Relaxed structures from a DFT study of amorphous Ir80P20; melt-quenched

They can include metastable forms, forms that only their symmetry keeps from distorting, and reference structures, such as a clean host or a free molecule. Many lattices were held, and may come from another functional. Learned potentials proposed many of the starting structures, and made any amorphous part.

A cell of the glass (112 Ir and 28 P atoms), relaxed in PBEsol with its volume free:
140
Lattice="12.6945 0 0 0 12.6945 0 0 0 12.6945" pbc="T T T"
Ir 12.515 9.912 0.23
Ir 6.84 10.006 0.23
Ir 11.083 4.344 0.447
Ir 1.121 5.061 0.639
Ir 10.251 11.441 0.599
Ir 4.467 4.888 0.827
P 10.498 6.584 0.833
Ir 4.26 1.391 0.88
Ir 12.608 12.518 0.862
Ir 8.481 3.629 1.147
Ir 9.113 1.03 1.203
Ir 8.149 6.611 1.224
Ir 3.025 7.016 1.221
Ir 10.191 8.844 1.218
Ir 0.172 2.448 1.292
Ir 2.276 9.476 1.28
Ir 3.91 11.513 1.466
P 7.571 11.983 1.511
Ir 2.603 3.26 1.648
P 7.128 8.49 1.915
Ir 4.779 9.06 1.922
Ir 2.052 0.697 2.081
Ir 5.977 3.1 2.12
P 1.193 6.514 2.401
P 0.225 9.2 2.402
Ir 5.507 6.605 2.461
Ir 5.911 0.294 2.63
Ir 10.539 2.63 2.593
P 7.164 4.99 2.578
Ir 8.451 10.224 2.632
Ir 9.847 5.193 2.721
P 11.203 11.875 2.71
Ir 12.385 4.547 2.816
Ir 11.73 7.25 2.774
Ir 4.031 1.988 3.407
Ir 8.007 2.046 3.399
Ir 4.042 4.609 3.425
Ir 12.448 0.981 3.478
P 2.551 11.666 3.589
Ir 9.118 7.653 3.658
Ir 11.013 9.803 3.657
Ir 3.24 7.132 3.879
Ir 4.678 10.807 3.876
Ir 1.971 9.519 3.961
Ir 6.547 8.676 4.112
Ir 1.676 3.53 4.205
Ir 7.736 12.353 4.505
Ir 8.019 5.462 4.64
Ir 0.651 6.127 4.649
P 9.992 1.938 4.683
Ir 2.105 0.832 4.812
Ir 6.103 3.464 4.825
Ir 10.373 12.441 4.827
Ir 10.699 5.94 5.026
Ir 5.019 0.353 5.139
Ir 5.417 6.318 5.136
Ir 11.829 3.294 5.185
P 0.067 9.552 5.198
Ir 8.638 9.754 5.239
Ir 4.396 8.863 5.639
P 12.546 1.16 5.798
P 7.008 1.473 5.814
Ir 3.72 2.782 5.805
Ir 2.953 5.284 5.806
Ir 8.572 3.174 5.907
Ir 6.297 10.727 6.018
Ir 3.086 11.292 6.1
Ir 2 7.903 6.205
Ir 7.577 7.452 6.363
Ir 12.018 7.795 6.455
Ir 11.003 10.416 6.466
Ir 1.31 3.086 6.848
P 7.083 5.182 6.785
Ir 8.74 11.821 6.865
P 11.39 4.782 6.961
P 9.734 8.601 7.01
Ir 0.81 5.751 7.207
Ir 0.926 10.21 7.228
Ir 1.292 0.217 7.325
Ir 4.993 4.454 7.262
Ir 11.172 0.211 7.447
Ir 9.811 6.358 7.525
P 5.841 8.56 7.483
P 4.863 11.835 7.457
Ir 5.305 1.422 7.588
P 3.053 1.593 7.646
Ir 4.052 6.935 7.566
Ir 10.546 2.781 7.778
Ir 8.111 1.55 7.963
Ir 3.299 9.489 7.992
Ir 7.818 9.625 7.99
Ir 8.414 4.264 8.401
Ir 6.464 6.315 8.77
P 12.521 11.537 8.82
Ir 0.013 4.014 8.948
Ir 2.739 4.858 8.881
Ir 1.701 7.592 8.963
Ir 11.879 6.704 9.098
Ir 10.182 10.896 9.084
P 8.053 12.064 9.051
Ir 9.832 8.366 9.336
P 6.859 2.897 9.413
Ir 2.017 2.403 9.5
Ir 12.282 1.458 9.578
Ir 12.394 9.31 9.6
Ir 4.397 11.316 9.622
Ir 4.618 2.904 9.75
P 4.197 6.308 9.845
Ir 5.085 8.565 9.76
Ir 9.812 0.696 9.915
Ir 6.321 0.676 9.96
Ir 1.623 12.493 10.027
Ir 9.336 5.95 10.178
Ir 2.238 9.926 10.314
Ir 6.856 10.565 10.305
Ir 10.529 3.431 10.377
Ir 7.543 8.045 10.496
P 3.787 0.721 10.642
Ir 0.955 5.885 10.876
Ir 5.614 5.108 11.121
Ir 11.818 11.804 11.095
Ir 8.049 3.807 11.178
P 11.35 5.5 11.177
Ir 3.064 7.598 11.376
Ir 0.32 3.31 11.456
Ir 2.859 4.044 11.522
P 0.804 8.38 11.469
Ir 9.235 9.798 11.494
Ir 11.189 7.816 11.595
P 8.956 1.791 11.727
P 7.569 6.154 11.76
Ir 8.125 12.179 11.901
Ir 5.245 12.229 12.011
Ir 2.062 1.425 12.134
Ir 11.212 1.498 12.132
P 4.993 3.112 12.102
Ir 4.24 9.861 12.102
Ir 1.975 11.479 12.4
Ir 5.575 7.485 12.473
Ir 6.759 1.805 12.622

A cell of the glass (112 Ir and 28 P atoms), relaxed in PBEsol with its volume free:
140
Lattice="12.6915 0 0 0 12.6915 0 0 0 12.6915" pbc="T T T"
Ir 3.541 1.584 -0.001
Ir 10.399 2.409 0.126
Ir 2.803 4.033 0.32
P 5.692 7.193 0.296
Ir 6.037 11.106 0.318
Ir 0.335 2.977 0.419
P 1.727 7.625 0.43
Ir 9.831 7.185 0.474
Ir 8.882 11.301 0.588
Ir 9.232 4.655 1.015
Ir 7.521 8.712 0.977
P 2.193 11.146 1
Ir 0.846 5.578 1.068
Ir 0.038 10.64 1.081
Ir 3.789 8.101 1.248
P 4.677 0.146 1.332
Ir 8.412 1.157 1.255
Ir 12.263 8.06 1.252
P 11.986 1.14 1.394
P 4.718 4.381 1.505
P 9.738 9.386 1.588
Ir 6.854 3.503 1.728
Ir 7.131 6.14 1.677
Ir 2.167 2.198 2.239
Ir 4.007 10.708 2.317
Ir 11.239 5.842 2.372
P 6.319 10.136 2.448
Ir 1.323 12.459 2.726
Ir 10.324 12.643 2.709
Ir 6.276 1.087 2.77
Ir 10.069 2.655 2.847
Ir 12.61 3.646 2.9
Ir 1.625 7.295 2.885
Ir 7.884 11.696 2.924
Ir 2.351 4.719 3.024
Ir 8.993 7.703 3.016
Ir 4.709 6.041 3.084
P 12.028 11.101 3.23
Ir 4.417 3.117 3.373
Ir 6.415 8.044 3.428
Ir 3.854 0.46 3.498
Ir 1.295 9.817 3.466
Ir 8.99 5.081 3.569
P 7.922 2.971 3.675
Ir 11.801 8.084 3.804
Ir 3.844 8.536 3.844
Ir 10.04 10.098 3.772
Ir 12.214 1.355 3.873
Ir 0.284 5.561 4.54
Ir 5.744 11.62 4.502
Ir 8.471 0.957 4.582
Ir 6.389 4.402 4.561
P 10.676 6.106 4.732
Ir 1.967 1.321 4.83
Ir 2.903 6.311 5.041
P 6.53 9.53 5.12
Ir 7.713 6.583 5.261
Ir 0.441 11.854 5.251
Ir 5.871 1.704 5.359
Ir 2.883 3.803 5.444
P 2.507 9.793 5.39
Ir 10.579 12.301 5.419
Ir 9.827 8.085 5.548
Ir 8.204 11.103 5.544
Ir 10.525 2.418 5.621
Ir 0.971 8.012 5.595
Ir 0.316 3.173 5.717
Ir 5.242 7.151 5.674
Ir 11.698 9.808 5.994
Ir 8.593 4.1 6.061
P 4.964 3.625 6.323
Ir 4.604 9.692 6.329
Ir 2.861 11.9 6.373
P 5.043 12.61 6.439
P 7.822 1.93 6.576
Ir 11.234 4.896 6.595
Ir 7.586 8.621 6.883
Ir 3.556 1.71 6.991
Ir 1.185 5.708 7.043
Ir 6.425 5.262 7.167
Ir 1.005 0.953 7.264
Ir 3.057 7.644 7.313
P 10.416 0.854 7.378
Ir 11.863 7.397 7.374
Ir 1.215 9.954 7.422
Ir 9.234 6.618 7.639
Ir 9.679 10.104 7.682
P 7.67 11.619 7.681
Ir 11.948 11.752 7.84
Ir 1.732 3.372 8.029
Ir 11.765 2.667 8.051
P 4.979 6.649 8.199
P 8.69 4.493 8.258
Ir 5.262 11.412 8.285
Ir 8.4 0.883 8.506
Ir 4.904 3.434 8.62
Ir 4.828 8.877 8.927
Ir 2.233 11.869 8.931
Ir 3.147 5.513 8.988
Ir 11.927 5.394 9.113
Ir 7.09 7.157 9.139
Ir 1.187 7.782 9.141
P 9.871 8.229 9.072
Ir 11.854 9.42 9.192
Ir 7.3 9.949 9.183
P 2.699 9.593 9.296
Ir 4.366 0.954 9.358
Ir 10.947 0.741 9.76
Ir 9.355 3.036 9.848
Ir 6.986 4.477 9.796
Ir 1.006 1.345 10
Ir 6.609 1.987 10.068
P 0.982 4.084 10.091
Ir 9.866 11.043 10.248
Ir 3.062 3.128 10.461
Ir 12.645 11.547 10.477
Ir 6.443 12.16 10.468
Ir 11.791 3.036 10.698
P 10.04 5.239 10.664
P 2.885 0.311 10.949
Ir 11.141 7.357 10.851
Ir 5.335 6.157 10.974
Ir 8.661 8.429 11.02
Ir 0.965 6.135 11.119
Ir 3.262 7.99 11.113
Ir 8.758 0.737 11.32
P 3.214 5.482 11.312
Ir 5.981 8.798 11.295
P 7.824 10.585 11.416
Ir 2.394 10.782 11.43
Ir 0.532 8.868 11.565
Ir 7.998 5.897 11.703
Ir 7.895 3.192 12.036
Ir 5.269 3.614 11.979
Ir 10.834 9.649 12.272
Ir 11.442 4.975 12.437
P 4.237 9.844 12.395
Ir 11.098 12.444 12.407
Ir 6.228 1.141 12.52
Ir 1.076 0.347 12.665

A cell of the glass (112 Ir and 28 P atoms), relaxed in PBEsol with its volume free:
140
Lattice="12.6966 0 0 0 12.6966 0 0 0 12.6966" pbc="T T T"
P 10.892 4.04 0.132
Ir 8.137 11.227 0.113
Ir 9.752 0.597 0.178
Ir 5.425 10.473 0.179
Ir 3.801 7.002 0.449
P 12.332 7.245 0.505
Ir 1.437 0.464 0.594
Ir 3.289 2.45 0.62
Ir 6.161 2.715 0.808
P 8.384 2.458 1.124
Ir 2.979 10.835 1.14
Ir 11.511 9.307 1.2
P 5.934 12.468 1.32
P 6.056 4.989 1.403
Ir 11.761 1.276 1.582
Ir 1.375 6.396 1.682
P 4.08 8.898 1.689
Ir 7.641 6.56 1.751
Ir 10.394 6.934 1.818
P 8.487 9.693 1.848
Ir 3.48 4.733 1.916
Ir 10.063 11.42 2.045
Ir 1.118 3.652 2.135
Ir 3.855 0.348 2.244
Ir 10.088 3.484 2.205
Ir 1.259 9.172 2.156
Ir 0.066 11.496 2.161
Ir 6.3 8.976 2.426
Ir 8.979 0.994 2.768
Ir 5.017 6.622 2.894
Ir 7.384 11.56 2.856
Ir 6.288 1.316 3.107
Ir 11.936 5.218 3.075
Ir 1.15 0.947 3.176
Ir 5.529 3.78 3.256
Ir 3.155 2.601 3.376
Ir 9.023 8.276 3.503
Ir 9.12 5.511 3.617
P 1.286 7.536 3.706
Ir 2.377 11.244 3.651
Ir 11.995 2.647 3.784
Ir 11.725 8.315 3.751
Ir 11.293 0.097 3.904
Ir 3.312 8.654 3.966
Ir 8.136 3.109 4.076
Ir 2.759 5.889 4.084
Ir 5.079 10.832 4.091
Ir 6.91 7.278 4.577
Ir 10.177 10.41 4.582
Ir 4.313 0.622 4.829
Ir 1.254 3.944 4.841
Ir 0.061 10.719 4.773
P 10.517 6.632 4.975
Ir 7.535 10.02 5.03
P 5.321 8.787 5.1
Ir 10.369 3.875 5.349
P 6.366 4.09 5.334
Ir 0.132 6.359 5.344
Ir 4.916 5.752 5.434
Ir 6.892 0.215 5.457
Ir 9.415 1.235 5.499
P 2.565 2.19 5.582
Ir 1.548 0.113 5.653
P 8.886 11.693 5.883
P 12.239 8.78 6.027
Ir 8.999 7.985 6.104
Ir 2.317 10.122 6.059
Ir 8.063 5.413 6.194
P 4.178 11.405 6.234
Ir 12.451 2.173 6.277
Ir 11.574 12.421 6.45
Ir 7.407 2.58 6.619
Ir 4.496 3.063 6.58
Ir 3.873 7.958 6.695
Ir 2.55 5.581 6.796
Ir 6.555 8.506 7.042
P 10.304 2.577 7.234
Ir 10.704 5.917 7.16
P 5.72 1.14 7.256
Ir 1.338 7.956 7.26
Ir 3.475 0.639 7.531
P 0.376 5.536 7.488
Ir 8.463 10.127 7.588
Ir 0.182 10.407 7.594
Ir 1.849 3.048 7.667
Ir 10.77 8.722 7.817
Ir 8.642 0.15 7.877
Ir 5.801 6.248 7.971
Ir 4.997 10.267 8.032
Ir 0.776 0.327 8.18
P 4.136 4.654 8.267
Ir 11.992 3.786 8.362
P 8.109 4.825 8.381
Ir 8.42 7.163 8.638
Ir 10.591 11.234 8.558
Ir 2.497 11.058 8.68
Ir 11.054 1.034 8.907
Ir 6.208 3.712 8.889
Ir 8.842 2.658 8.995
Ir 12.398 6.993 9.135
Ir 3.315 6.801 9.213
Ir 6.683 1.085 9.301
P 2.898 1.803 9.533
Ir 7.007 11.16 9.504
Ir 6.142 8.438 9.647
P 3.858 9.044 9.574
Ir 10.01 5.032 9.681
Ir 1.441 8.859 9.746
Ir 4.555 12.271 9.82
P 10.281 7.438 9.93
Ir 0.608 2.27 10.012
Ir 2.736 4.12 10.021
Ir 9.312 9.557 10.148
Ir 12.63 11.059 10.062
Ir 9.175 12.477 10.48
Ir 6.877 5.823 10.608
Ir 1.873 0.032 10.667
Ir 12.622 4.769 10.744
P 1.572 6.411 10.708
Ir 4.67 2.146 10.954
Ir 10.62 2.738 11
P 6.561 3.616 11.134
P 4.786 6.772 11.056
Ir 11.777 8.697 11.247
P 7.177 9.738 11.291
Ir 3.123 10.39 11.264
Ir 8.091 2.039 11.532
Ir 12.067 0.511 11.612
Ir 6.355 0.101 11.713
Ir 10.658 6.202 11.991
Ir 10.742 10.993 12.029
Ir 4.697 4.615 12.159
Ir 3.84 0.06 12.33
P 8.317 6.369 12.303
Ir 1.633 8.153 12.289
Ir 6.353 7.937 12.44
Ir 0.199 2.835 12.535
Ir 2.011 4.692 12.462
Ir 0.689 10.656 12.477
Ir 9.135 8.561 12.633
